Relaxed point defects in In2TiO5 (Pnma)

Each is one defect in a periodic cell, named by the atoms that it adds and removes. Nearby atoms may have rearranged, and its site needn't be the most stable one. Unless it was free, the lattice is the bulk crystal's, which may come from another functional.

One O vacancy (In32O79Ti16), relaxed in HSE06:
127
Lattice="7.2669 -6.9775 0 14.5339 0 0 0 0 14.9252" pbc="T T T"
O 13.413 -6.105 0.072
O 20.684 -6.105 0.073
O 6.146 -2.611 0.07
O 13.413 -2.622 0.07
O 11.422 -4.37 0.668
O 18.701 -4.357 0.69
O 4.156 -0.863 0.668
O 11.434 -0.876 0.69
Ti 18.949 -6.105 1.146
In 8.013 -6.105 1.232
Ti 11.683 -6.105 1.179
Ti 4.406 -2.607 1.151
In 7.992 -2.614 1.241
Ti 11.673 -2.626 1.151
In 15.259 -2.619 1.241
In 15.244 -6.105 1.253
O 9.965 -6.105 2.233
O 17.219 -6.105 2.222
O 9.956 -2.613 2.218
O 17.223 -2.62 2.218
O 7.708 -4.364 2.617
O 14.953 -4.36 2.627
O 7.686 -0.873 2.627
O 14.975 -0.869 2.617
O 12.638 -6.105 2.697
O 19.901 -6.105 2.682
O 5.363 -2.592 2.681
O 12.63 -2.641 2.681
In 9.639 -4.351 3.594
In 16.886 -4.367 3.574
In 2.372 -0.882 3.594
In 9.619 -0.867 3.574
In 5.971 -4.332 3.815
In 13.238 -0.901 3.815
In 13.267 -4.366 3.918
In 6 -0.867 3.918
O 9.03 -6.105 4.799
O 16.236 -6.105 4.782
O 18.598 -4.389 4.824
O 11.342 -4.305 4.842
O 9.007 -2.593 4.776
O 16.274 -2.64 4.776
O 4.076 -0.928 4.842
O 11.331 -0.844 4.824
O 20.821 -6.105 5.212
O 6.356 -2.698 5.247
O 13.623 -2.535 5.247
O 13.537 -6.105 5.276
Ti 7.855 -6.105 6.183
In 18.817 -6.105 6.212
In 4.372 -2.663 6.206
In 11.639 -2.57 6.206
In 11.473 -6.105 6.286
Ti 15.262 -6.105 6.299
Ti 8.078 -2.634 6.318
Ti 15.345 -2.599 6.318
O 8.084 -4.425 6.81
O 15.016 -4.352 6.768
O 7.749 -0.881 6.768
O 15.351 -0.808 6.81
O 17.012 -6.105 7.4
O 17.07 -2.689 7.39
O 9.803 -2.544 7.39
O 4.773 -4.398 7.531
O 12.04 -0.835 7.531
O 12.076 -4.216 7.557
O 4.809 -1.017 7.557
O 6.759 -6.105 8.057
O 6.834 -2.68 8.128
O 14.1 -2.553 8.128
O 13.974 -6.105 8.179
Ti 6.499 -4.381 8.65
Ti 13.748 -4.333 8.592
Ti 6.481 -0.9 8.592
Ti 13.766 -0.852 8.65
In 17.452 -4.375 8.717
In 10.197 -4.329 8.683
In 2.93 -0.904 8.683
In 10.185 -0.859 8.717
O 8.217 -4.39 9.695
O 15.488 -4.354 9.682
O 8.221 -0.879 9.682
O 0.95 -0.843 9.695
O 10.477 -6.105 10.038
O 17.741 -6.105 10.093
O 12.829 -4.341 10.15
O 3.202 -2.613 10.084
O 10.469 -2.621 10.084
O 5.562 -0.893 10.15
O 5.539 -4.369 10.156
O 12.806 -0.864 10.156
In 15.783 -6.105 11.022
In 8.528 -2.613 11.034
In 15.795 -2.621 11.034
In 8.553 -6.105 11.052
In 12.182 -6.105 11.313
In 19.425 -6.105 11.373
In 4.898 -2.609 11.35
In 12.165 -2.624 11.35
O 9.167 -4.352 12.233
O 16.429 -4.367 12.238
O 1.9 -0.881 12.233
O 9.162 -0.866 12.238
O 6.834 -6.105 12.311
O 14.097 -6.105 12.303
O 6.832 -2.617 12.307
O 14.099 -2.617 12.307
O 4.572 -4.356 12.702
O 11.838 -4.369 12.696
O 4.571 -0.864 12.696
O 11.839 -0.878 12.702
In 6.541 -4.358 13.682
In 13.803 -4.365 13.68
In 6.536 -0.868 13.68
In 13.808 -0.875 13.682
Ti 10.122 -4.361 13.758
Ti 17.373 -4.362 13.763
Ti 2.855 -0.872 13.758
Ti 10.106 -0.871 13.763
O 10.341 -6.105 14.239
O 17.658 -6.105 14.247
O 3.108 -2.62 14.247
O 10.375 -2.613 14.247
O 8.383 -4.354 14.852
O 15.651 -4.367 14.856
O 1.116 -0.88 14.852
O 8.384 -0.867 14.856

As in place of one Ti atom (AsIn32O80Ti15, charge +1), loosely relaxed in r2SCAN:
128
Lattice="7.2769 -7.0006 0 7.2769 7.0006 0 0 0 14.9539" pbc="T T T"
O 6.155 -2.617 0.069
O 6.148 0.875 0.069
O 13.445 0.875 0.086
O 6.156 4.367 0.068
O 4.148 -0.871 0.682
O 11.45 -0.873 0.692
O 4.148 2.622 0.682
O 11.45 2.622 0.693
In 8.031 -6.126 1.247
Ti 4.432 -2.622 1.162
Ti 11.71 -2.627 1.162
Ti 4.431 0.876 1.164
Ti 11.731 0.875 1.176
In 8.005 -2.62 1.252
In 8.001 0.873 1.254
In 8.005 4.369 1.252
O 9.988 -2.624 2.232
O 9.994 0.874 2.223
O 9.987 4.371 2.231
O 2.705 0.874 2.284
O 7.732 -4.376 2.633
O 7.732 -0.873 2.627
O 7.732 2.621 2.627
O 7.732 6.124 2.634
O 5.404 -2.62 2.704
O 5.405 0.874 2.703
O 12.679 0.874 2.747
O 5.406 4.368 2.703
In 9.653 -4.369 3.598
In 2.377 -0.884 3.598
In 9.687 -0.867 3.565
In 9.688 2.614 3.564
In 6.042 -4.36 3.892
In 6.027 -0.872 3.89
In 13.318 -0.893 3.894
In 6.027 2.62 3.89
O 9.047 -2.599 4.782
O 9.05 0.874 4.78
O 9.049 4.345 4.782
O 4.076 -0.879 4.854
O 11.386 -0.859 4.86
O 1.725 0.874 4.881
O 4.076 2.627 4.854
O 11.388 2.607 4.859
O 6.44 -6.127 5.326
O 6.349 -2.619 5.256
O 6.341 0.874 5.258
O 6.35 4.368 5.258
In 4.369 -2.628 6.229
In 11.646 -2.625 6.229
In 4.328 0.875 6.201
In 11.625 0.874 6.229
Ti 8.076 -2.613 6.303
Ti 8.063 0.876 6.301
Ti 8.079 4.363 6.303
As 8.037 -6.128 6.363
O 7.839 -4.434 6.69
O 7.843 6.181 6.691
O 7.796 -0.876 6.796
O 7.797 2.626 6.797
O 9.792 -2.62 7.41
O 2.375 0.875 7.385
O 9.783 0.875 7.416
O 9.793 4.37 7.411
O 4.764 -4.396 7.545
O 4.726 -0.851 7.54
O 12.041 -0.856 7.545
O 4.726 2.601 7.541
O 6.867 -6.127 8.031
O 6.76 -2.656 8.11
O 6.759 4.404 8.111
O 6.737 0.874 8.18
Ti 6.486 -4.381 8.632
Ti 6.488 -0.884 8.633
Ti 6.488 2.63 8.633
Ti 6.485 6.127 8.634
In 2.907 -0.894 8.744
In 10.183 -0.869 8.733
In 2.905 2.644 8.742
In 10.183 2.619 8.733
O 8.2 -4.378 9.688
O 0.923 -0.873 9.688
O 8.193 -0.886 9.694
O 8.193 2.636 9.694
O 3.188 -2.638 10.105
O 10.465 -2.613 10.103
O 3.19 0.876 10.065
O 10.462 0.875 10.103
O 5.52 -4.395 10.157
O 5.504 -0.893 10.159
O 12.796 -0.854 10.158
O 5.505 2.643 10.16
In 8.526 -2.625 11.07
In 1.252 0.875 11.068
In 8.52 0.875 11.06
In 8.525 4.375 11.071
In 4.882 -2.629 11.382
In 4.884 0.875 11.36
In 12.151 0.876 11.395
In 4.882 4.38 11.382
O 9.154 -4.378 12.248
O 1.877 -0.873 12.248
O 6.825 -6.125 12.335
O 6.823 -2.626 12.328
O 9.152 -0.871 12.251
O 6.82 0.875 12.32
O 9.151 2.62 12.252
O 6.823 4.377 12.329
O 4.57 -4.373 12.726
O 4.564 -0.867 12.723
O 11.847 -0.877 12.726
O 4.564 2.617 12.724
In 6.548 -4.373 13.713
In 6.544 -0.872 13.701
In 6.546 2.623 13.7
In 6.548 6.125 13.712
Ti 2.847 -0.878 13.796
Ti 10.116 -0.872 13.798
Ti 2.847 2.625 13.796
Ti 10.117 2.62 13.798
O 3.119 -2.63 14.274
O 10.395 -2.622 14.274
O 3.088 0.874 14.295
O 10.412 0.875 14.277
O 8.397 -4.367 14.892
O 1.12 -0.884 14.892
O 8.396 -0.868 14.884
O 8.397 2.617 14.885

As in place of one Ti atom (AsIn32O80Ti15, charge -1), loosely relaxed in r2SCAN:
128
Lattice="7.2769 -7.0006 0 7.2769 7.0006 0 0 0 14.9539" pbc="T T T"
O 13.431 0.876 0.047
O 6.16 -2.628 0.07
O 6.164 0.876 0.075
O 6.161 4.379 0.071
O 4.181 -0.873 0.678
O 11.453 -0.876 0.662
O 4.181 2.628 0.678
O 11.451 2.63 0.663
Ti 11.69 0.878 1.149
Ti 4.429 -2.622 1.164
Ti 11.707 -2.622 1.165
Ti 4.427 0.879 1.17
In 8.012 0.875 1.247
In 7.983 -6.125 1.257
In 8.001 -2.631 1.254
In 8.002 4.382 1.255
O 9.99 -2.624 2.218
O 2.703 0.876 2.215
O 9.984 0.874 2.22
O 9.99 4.373 2.219
O 7.723 -4.38 2.626
O 7.729 -0.876 2.633
O 7.729 2.626 2.633
O 7.724 6.132 2.627
O 5.403 -2.626 2.7
O 5.393 0.877 2.709
O 12.675 0.876 2.665
O 5.405 4.381 2.701
In 9.675 -4.376 3.585
In 2.399 -0.874 3.586
In 9.661 -0.885 3.591
In 9.661 2.633 3.591
In 6.011 -4.38 3.888
In 6.036 -0.879 3.903
In 13.289 -0.869 3.889
In 6.037 2.633 3.903
O 9.036 -2.653 4.766
O 11.349 -0.892 4.849
O 1.835 0.876 4.82
O 9.043 0.874 4.775
O 11.348 2.643 4.848
O 9.038 4.403 4.767
O 4.109 -0.886 4.856
O 4.11 2.639 4.855
O 6.363 0.876 5.25
O 13.568 0.877 5.201
O 6.36 -2.638 5.251
O 6.362 4.391 5.253
In 4.385 -2.626 6.24
In 11.664 -2.624 6.242
In 4.369 0.877 6.21
In 11.639 0.876 6.222
As 8.123 -6.127 6.341
Ti 8.075 -2.63 6.316
Ti 8.075 0.874 6.322
Ti 8.076 4.378 6.318
O 7.822 -0.874 6.821
O 7.824 2.623 6.823
O 7.84 -4.334 6.922
O 7.845 6.082 6.926
O 9.821 -2.607 7.411
O 2.536 0.873 7.417
O 9.807 0.874 7.41
O 9.822 4.355 7.413
O 4.768 -4.379 7.539
O 12.046 -0.872 7.54
O 4.743 -0.861 7.552
O 4.746 2.612 7.554
O 6.694 -2.595 8.147
O 6.75 0.873 8.121
O 6.698 4.344 8.15
O 6.671 -6.126 8.319
Ti 6.487 -4.359 8.639
Ti 6.468 -0.863 8.639
Ti 6.477 2.611 8.641
Ti 6.491 6.107 8.641
In 2.905 -0.891 8.733
In 10.192 -0.874 8.723
In 2.904 2.64 8.73
In 10.193 2.623 8.725
O 8.208 -4.352 9.72
O 8.2 -0.867 9.709
O 8.204 2.614 9.71
O 8.209 6.099 9.724
O 3.185 -2.628 10.113
O 10.462 -2.624 10.11
O 3.177 0.876 10.111
O 10.472 0.874 10.1
O 5.509 -4.34 10.197
O 5.505 -0.858 10.187
O 12.786 -0.91 10.197
O 5.51 2.606 10.188
In 1.24 0.874 11.048
In 8.521 -2.619 11.062
In 8.526 0.873 11.063
In 8.523 4.366 11.065
In 12.185 0.876 11.341
In 4.889 -2.619 11.372
In 4.878 0.876 11.382
In 4.89 4.369 11.37
O 6.828 -6.126 12.321
O 9.152 -4.376 12.261
O 6.828 -2.621 12.339
O 1.876 -0.876 12.261
O 9.155 -0.875 12.259
O 6.826 0.874 12.339
O 9.153 2.62 12.261
O 6.828 4.37 12.34
O 4.562 -4.383 12.742
O 4.566 -0.879 12.74
O 11.84 -0.868 12.742
O 4.567 2.631 12.74
In 6.548 -4.375 13.703
In 6.55 -0.874 13.713
In 6.551 2.625 13.714
In 6.548 6.125 13.703
Ti 2.84 -0.874 13.798
Ti 10.132 -0.879 13.793
Ti 2.841 2.624 13.797
Ti 10.13 2.625 13.795
O 3.097 -2.623 14.289
O 10.376 -2.628 14.289
O 3.12 0.875 14.277
O 10.35 0.874 14.299
O 8.393 -4.381 14.887
O 1.116 -0.869 14.888
O 8.391 -0.883 14.896
O 8.391 2.633 14.898

As in place of one Ti atom (AsIn32O80Ti15, charge +1), loosely relaxed in HSE06:
128
Lattice="7.2769 -7.0006 0 7.2769 7.0006 0 0 0 14.9539" pbc="T T T"
O 6.159 -2.619 0.072
O 6.151 0.874 0.071
O 13.447 0.875 0.089
O 6.158 4.367 0.072
O 4.147 -0.871 0.692
O 11.448 -0.871 0.702
O 4.147 2.623 0.691
O 11.449 2.623 0.702
In 8.03 -6.123 1.249
Ti 4.429 -2.622 1.166
Ti 11.705 -2.625 1.166
Ti 4.429 0.877 1.165
Ti 11.727 0.877 1.18
In 8.01 -2.615 1.25
In 8.003 0.877 1.251
In 8.009 4.37 1.251
O 9.98 -2.62 2.238
O 9.987 0.878 2.228
O 9.98 4.376 2.237
O 2.696 0.88 2.285
O 7.725 -4.367 2.636
O 7.723 -0.865 2.626
O 7.723 2.626 2.626
O 7.727 6.128 2.635
O 5.388 -2.617 2.699
O 5.386 0.88 2.696
O 12.667 0.88 2.74
O 5.387 4.376 2.699
In 9.642 -4.365 3.609
In 2.367 -0.879 3.606
In 9.672 -0.861 3.569
In 9.673 2.618 3.568
In 6.032 -4.359 3.897
In 6.015 -0.866 3.885
In 13.308 -0.886 3.894
In 6.016 2.624 3.884
O 9.029 -2.589 4.788
O 9.032 0.88 4.785
O 9.028 4.348 4.787
O 4.072 -0.873 4.854
O 11.377 -0.854 4.857
O 1.714 0.876 4.876
O 4.072 2.633 4.856
O 11.378 2.611 4.857
O 6.434 -6.129 5.331
O 6.34 -2.613 5.253
O 6.331 0.879 5.253
O 6.339 4.371 5.252
In 4.369 -2.626 6.231
In 11.646 -2.621 6.233
In 4.324 0.876 6.206
In 11.628 0.876 6.229
Ti 8.072 -2.612 6.301
Ti 8.058 0.876 6.297
Ti 8.071 4.363 6.3
As 8.038 -6.126 6.351
O 7.841 -4.433 6.681
O 7.84 6.182 6.679
O 7.795 -0.876 6.786
O 7.794 2.626 6.786
O 9.793 -2.619 7.408
O 2.368 0.872 7.382
O 9.784 0.873 7.412
O 9.792 4.367 7.407
O 4.76 -4.396 7.549
O 4.725 -0.853 7.542
O 4.722 2.6 7.543
O 12.038 -0.854 7.55
O 6.873 -6.129 8.031
O 6.764 -2.657 8.117
O 6.761 4.404 8.117
O 6.74 0.874 8.185
Ti 6.491 -4.382 8.63
Ti 6.495 -0.882 8.632
Ti 6.494 2.628 8.632
Ti 6.491 6.125 8.633
In 2.902 -0.896 8.734
In 10.18 -0.87 8.729
In 2.898 2.638 8.733
In 10.178 2.615 8.729
O 8.206 -4.382 9.696
O 0.931 -0.876 9.695
O 8.2 -0.889 9.699
O 8.199 2.633 9.7
O 5.539 -4.403 10.148
O 3.195 -2.642 10.104
O 10.471 -2.621 10.103
O 5.523 -0.899 10.15
O 3.195 0.869 10.066
O 10.469 0.87 10.106
O 12.818 -0.858 10.151
O 5.524 2.639 10.151
In 8.537 -2.627 11.077
In 1.263 0.871 11.074
In 8.532 0.871 11.066
In 8.538 4.37 11.076
In 4.895 -2.634 11.375
In 4.898 0.871 11.351
In 12.164 0.871 11.391
In 4.894 4.376 11.376
O 6.832 -6.131 12.337
O 9.173 -4.382 12.256
O 6.83 -2.631 12.329
O 1.896 -0.877 12.257
O 9.17 -0.875 12.26
O 6.826 0.869 12.319
O 9.169 2.616 12.261
O 6.83 4.37 12.329
O 4.577 -4.376 12.721
O 4.571 -0.87 12.718
O 11.854 -0.882 12.721
O 4.571 2.613 12.718
In 6.546 -4.376 13.714
In 6.542 -0.874 13.706
In 6.543 2.62 13.705
In 6.544 6.122 13.715
Ti 2.852 -0.877 13.797
Ti 10.12 -0.873 13.798
Ti 2.852 2.626 13.796
Ti 10.12 2.62 13.799
O 3.121 -2.629 14.268
O 10.398 -2.623 14.268
O 3.091 0.875 14.287
O 10.414 0.874 14.27
O 8.394 -4.367 14.89
O 1.116 -0.882 14.891
O 8.394 -0.867 14.882
O 8.394 2.619 14.882

As in place of one Ti atom (AsIn32O80Ti15, atomic moments summing to 0.7 μB), relaxed in HSE06:
128
Lattice="7.2769 -7.0006 0 7.2769 7.0006 0 0 0 14.9539" pbc="T T T"
O 6.159 -2.621 0.069
O 6.154 0.874 0.068
O 13.444 0.875 0.085
O 6.158 4.369 0.068
O 4.153 -0.871 0.683
O 11.446 -0.873 0.7
O 4.154 2.622 0.683
O 11.446 2.623 0.7
In 8.03 -6.123 1.245
Ti 4.429 -2.622 1.161
In 8.009 -2.618 1.247
Ti 11.705 -2.627 1.161
Ti 4.427 0.876 1.164
In 8.004 0.877 1.249
Ti 11.727 0.876 1.173
In 8.009 4.372 1.248
O 9.983 -2.621 2.23
O 9.987 0.878 2.223
O 9.982 4.374 2.229
O 2.701 0.878 2.271
O 7.726 -4.369 2.63
O 7.727 -0.867 2.623
O 7.725 2.627 2.623
O 7.727 6.13 2.629
O 5.387 -2.615 2.694
O 5.391 0.879 2.691
O 12.662 0.879 2.734
O 5.387 4.372 2.693
In 9.647 -4.367 3.599
In 2.373 -0.878 3.596
In 9.678 -0.863 3.564
In 9.676 2.618 3.563
In 6.033 -4.358 3.888
In 6.021 -0.869 3.886
In 13.308 -0.889 3.886
In 6.019 2.624 3.887
O 9.028 -2.593 4.781
O 9.032 0.879 4.783
O 9.026 4.352 4.78
O 4.075 -0.875 4.852
O 11.38 -0.855 4.854
O 1.718 0.874 4.88
O 4.074 2.632 4.852
O 11.38 2.612 4.853
O 6.347 -2.619 5.249
O 6.339 0.877 5.249
O 6.345 4.374 5.248
O 6.436 -6.127 5.326
In 4.375 -2.626 6.228
In 11.651 -2.624 6.229
In 4.33 0.877 6.201
In 11.625 0.877 6.227
Ti 8.077 -2.614 6.297
Ti 8.058 0.874 6.295
Ti 8.076 4.362 6.297
As 8.034 -6.128 6.358
O 7.836 -4.43 6.697
O 7.826 6.176 6.699
O 7.794 -0.877 6.786
O 7.792 2.625 6.785
O 9.794 -2.622 7.403
O 2.373 0.867 7.379
O 9.783 0.873 7.411
O 9.792 4.368 7.402
O 4.764 -4.395 7.549
O 4.73 -0.854 7.544
O 12.043 -0.854 7.548
O 4.728 2.602 7.545
O 6.87 -6.128 8.042
O 6.763 -2.655 8.122
O 6.76 4.399 8.123
O 6.746 0.873 8.185
Ti 6.492 -4.379 8.631
Ti 6.491 -0.882 8.63
Ti 6.49 2.625 8.631
Ti 6.492 6.123 8.63
In 2.906 -0.897 8.738
In 10.182 -0.873 8.726
In 2.903 2.638 8.734
In 10.179 2.617 8.726
O 8.207 -4.381 9.693
O 0.931 -0.879 9.693
O 8.201 -0.887 9.697
O 8.2 2.629 9.697
O 3.197 -2.644 10.103
O 10.473 -2.619 10.103
O 3.196 0.87 10.069
O 10.47 0.87 10.102
O 5.542 -4.399 10.151
O 5.527 -0.898 10.153
O 12.82 -0.859 10.151
O 5.528 2.635 10.154
In 8.536 -2.627 11.069
In 1.261 0.87 11.066
In 8.531 0.871 11.059
In 8.537 4.369 11.069
In 4.894 -2.633 11.376
In 4.895 0.871 11.354
In 12.163 0.872 11.388
In 4.896 4.376 11.374
O 6.833 -6.132 12.332
O 9.173 -4.381 12.253
O 6.833 -2.631 12.326
O 1.896 -0.879 12.253
O 9.172 -0.875 12.257
O 6.828 0.868 12.318
O 9.171 2.615 12.258
O 6.833 4.369 12.326
O 4.577 -4.377 12.72
O 4.572 -0.872 12.718
O 11.854 -0.881 12.719
O 4.572 2.616 12.718
In 6.547 -4.376 13.71
In 6.542 -0.875 13.703
In 6.544 2.62 13.703
In 6.546 6.122 13.71
Ti 2.853 -0.878 13.792
Ti 10.122 -0.873 13.794
Ti 2.854 2.625 13.791
Ti 10.122 2.62 13.795
O 3.123 -2.629 14.264
O 10.399 -2.623 14.264
O 3.096 0.874 14.279
O 10.416 0.874 14.266
O 8.397 -4.368 14.883
O 1.119 -0.881 14.883
O 8.398 -0.869 14.878
O 8.398 2.619 14.878

As in place of one Ti atom (AsIn32O80Ti15, charge -1), loosely relaxed in HSE06:
128
Lattice="7.2769 -7.0006 0 7.2769 7.0006 0 0 0 14.9539" pbc="T T T"
O 13.432 0.874 0.049
O 6.158 -2.63 0.074
O 6.163 0.874 0.081
O 6.159 4.377 0.074
O 4.174 -0.875 0.688
O 11.442 -0.881 0.664
O 4.174 2.626 0.688
O 11.441 2.631 0.664
Ti 11.677 0.876 1.138
Ti 4.421 -2.624 1.163
In 8.005 -2.628 1.247
Ti 11.699 -2.624 1.163
Ti 4.42 0.876 1.173
In 8.014 0.877 1.243
In 8.006 4.384 1.248
In 7.989 -6.123 1.252
O 9.979 -2.622 2.224
O 2.698 0.879 2.218
O 9.972 0.879 2.228
O 9.979 4.379 2.225
O 7.715 -4.371 2.62
O 7.717 -0.871 2.627
O 12.656 0.881 2.633
O 7.716 2.634 2.627
O 7.715 6.135 2.622
O 5.384 -2.624 2.69
O 5.38 0.881 2.701
O 5.385 4.386 2.691
In 9.662 -4.37 3.594
In 2.384 -0.87 3.596
In 9.642 -0.882 3.599
In 9.641 2.641 3.6
In 5.994 -4.38 3.877
In 6.023 -0.878 3.896
In 13.271 -0.859 3.878
In 6.024 2.638 3.897
O 9.017 -2.646 4.775
O 11.334 -0.898 4.845
O 1.847 0.885 4.8
O 9.025 0.88 4.782
O 11.334 2.662 4.845
O 9.019 4.408 4.777
O 4.106 -0.882 4.853
O 4.108 2.646 4.853
O 13.516 0.883 5.145
O 6.352 -2.629 5.245
O 6.357 0.879 5.241
O 6.353 4.391 5.246
In 4.39 -2.625 6.244
In 11.669 -2.618 6.244
In 4.389 0.878 6.222
In 11.651 0.879 6.216
As 8.146 -6.123 6.349
Ti 8.063 -2.62 6.324
Ti 8.072 0.876 6.325
Ti 8.063 4.373 6.326
O 7.821 -0.863 6.828
O 7.824 2.614 6.829
O 7.867 -4.294 6.947
O 7.873 6.042 6.957
O 9.835 -2.588 7.41
O 2.557 0.878 7.407
O 9.817 0.874 7.402
O 9.834 4.338 7.412
O 4.777 -4.384 7.538
O 12.056 -0.862 7.537
O 4.742 -0.864 7.553
O 4.743 2.616 7.552
O 6.727 0.874 8.133
O 6.685 -2.589 8.167
O 6.684 4.337 8.169
O 6.669 -6.126 8.351
Ti 6.493 -4.36 8.646
Ti 6.495 6.108 8.646
In 2.896 -0.899 8.721
Ti 6.477 -0.863 8.653
In 10.197 -0.872 8.722
In 2.898 2.645 8.722
Ti 6.479 2.61 8.654
In 10.195 2.617 8.722
O 8.221 -4.352 9.727
O 0.944 -0.909 9.73
O 8.212 -0.866 9.714
O 8.213 2.607 9.715
O 3.193 -2.637 10.112
O 10.469 -2.627 10.112
O 3.186 0.868 10.099
O 10.481 0.869 10.098
O 5.532 -4.342 10.196
O 5.526 -0.864 10.192
O 12.805 -0.919 10.194
O 5.524 2.603 10.192
In 1.254 0.87 11.045
In 8.534 -2.621 11.068
In 8.537 0.869 11.067
In 8.536 4.361 11.07
In 12.199 0.87 11.335
In 4.9 -2.622 11.371
In 4.885 0.87 11.379
In 4.9 4.363 11.371
O 6.839 -6.133 12.32
O 9.169 -4.385 12.266
O 6.838 -2.627 12.345
O 1.892 -0.877 12.267
O 9.169 -0.878 12.265
O 6.833 0.868 12.343
O 9.169 2.615 12.266
O 6.838 4.363 12.345
O 4.571 -4.387 12.734
O 4.573 -0.881 12.738
O 11.848 -0.873 12.734
O 4.573 2.623 12.739
In 6.543 -4.38 13.703
In 6.544 -0.876 13.715
In 6.546 2.62 13.714
In 6.542 6.123 13.703
Ti 2.842 -0.873 13.794
Ti 10.136 -0.88 13.79
Ti 2.842 2.62 13.794
Ti 10.136 2.626 13.79
O 3.098 -2.622 14.274
O 10.375 -2.63 14.274
O 3.114 0.874 14.274
O 10.355 0.874 14.281
O 8.39 -4.381 14.886
O 1.113 -0.87 14.887
O 8.39 -0.882 14.893
O 8.391 2.632 14.894
